Relaxed point defects in MnSnSb2O8 (Cmmm)

Each is one defect in a periodic cell, named by the atoms that it adds and removes. Nearby atoms may have rearranged, and its site needn't be the most stable one. Unless it was free, the lattice is the bulk crystal's, which may come from another functional.

One O vacancy (Mn8O63Sb16Sn8, net moment 0.2 μB), relaxed in r2SCAN:
95
Lattice="6.581 -6.856 -6.3182 -6.581 6.856 -6.3182 26.3239 -13.712 0" pbc="T T T"
Sb 19.742 -10.281 -11.096
Sb 6.581 -3.438 -11.078
O 25.008 -13.674 -11.027
O 11.827 -6.811 -11.007
O 14.497 -6.812 -11.007
O 1.315 0.035 -11.028
O 6.583 -4.778 -9.638
O 23.049 -12.395 -9.49
O 19.743 -11.594 -9.524
Sn 16.451 -10.262 -9.493
O 19.742 -9.004 -9.491
O 16.475 -8.131 -9.472
Sn 13.162 -6.912 -9.477
O 9.854 -5.539 -9.465
Sn 3.292 -3.406 -9.46
O 3.27 -1.276 -9.482
Sn 0 0.018 -9.457
O 6.579 -2.182 -9.423
O 17.791 -10.3 -7.962
O 21.694 -10.299 -7.963
O 15.131 -10.23 -7.957
O -1.969 3.479 -7.958
O 28.282 -17.131 -7.875
O 24.984 -13.752 -7.926
Sb 23.035 -13.689 -7.876
Sb 19.743 -10.341 -7.895
O 11.823 -6.875 -7.945
O 14.501 -6.877 -7.945
Sb 9.865 -6.843 -7.874
Sb 16.459 -6.843 -7.874
O 11.202 -3.421 -7.877
O 1.339 -0.043 -7.926
Sb 3.289 0.023 -7.876
Sb 6.582 -3.495 -7.795
O 4.465 -3.364 -7.816
O 8.693 -3.36 -7.823
Mn 29.534 -17.087 -6.318
O 26.322 -15.859 -6.318
O 23.032 -14.953 -6.318
O 23.043 -12.412 -6.318
O 19.744 -11.617 -6.318
Mn 16.443 -10.266 -6.318
O 19.743 -9.084 -6.318
O 13.161 -9.012 -6.318
O 9.836 -8.118 -6.318
O 16.49 -8.118 -6.318
Mn 19.742 -7.007 -6.318
Mn 13.161 -6.869 -6.318
O 9.885 -5.567 -6.318
O 16.435 -5.567 -6.318
O 13.162 -4.711 -6.318
Mn 9.947 -3.377 -6.318
O 6.584 -2.005 -6.318
O 3.292 -1.241 -6.318
Mn 0 0.018 -6.318
Mn 6.581 -0.028 -6.318
O 3.28 1.3 -6.318
O 0 2.16 -6.318
Mn -3.282 3.445 -6.318
O 28.282 -17.131 -4.761
Sb 23.035 -13.689 -4.761
Sb 9.865 -6.843 -4.762
Sb 16.459 -6.843 -4.763
Sb 6.582 -3.495 -4.841
O 4.465 -3.364 -4.82
O 8.693 -3.36 -4.813
O 11.202 -3.421 -4.76
Sb 3.289 0.023 -4.761
O 24.984 -13.752 -4.71
O 17.791 -10.3 -4.675
Sb 19.743 -10.341 -4.741
O 21.694 -10.299 -4.673
O 15.131 -10.23 -4.68
O 11.823 -6.875 -4.692
O 14.501 -6.877 -4.692
O 1.339 -0.043 -4.71
O -1.969 3.479 -4.678
O 16.475 -8.131 -3.164
Sn 13.162 -6.912 -3.16
O 9.854 -5.539 -3.171
Sn 3.292 -3.406 -3.176
O 6.579 -2.182 -3.213
O 3.27 -1.276 -3.154
Sn 0 0.018 -3.18
O 23.049 -12.395 -3.147
O 19.743 -11.594 -3.113
Sn 16.451 -10.262 -3.143
O 19.742 -9.004 -3.145
O 6.583 -4.778 -2.999
O 25.008 -13.674 -1.609
O 11.827 -6.811 -1.629
O 14.497 -6.812 -1.63
Sb 6.581 -3.438 -1.559
O 1.315 0.035 -1.609
Sb 19.742 -10.281 -1.541
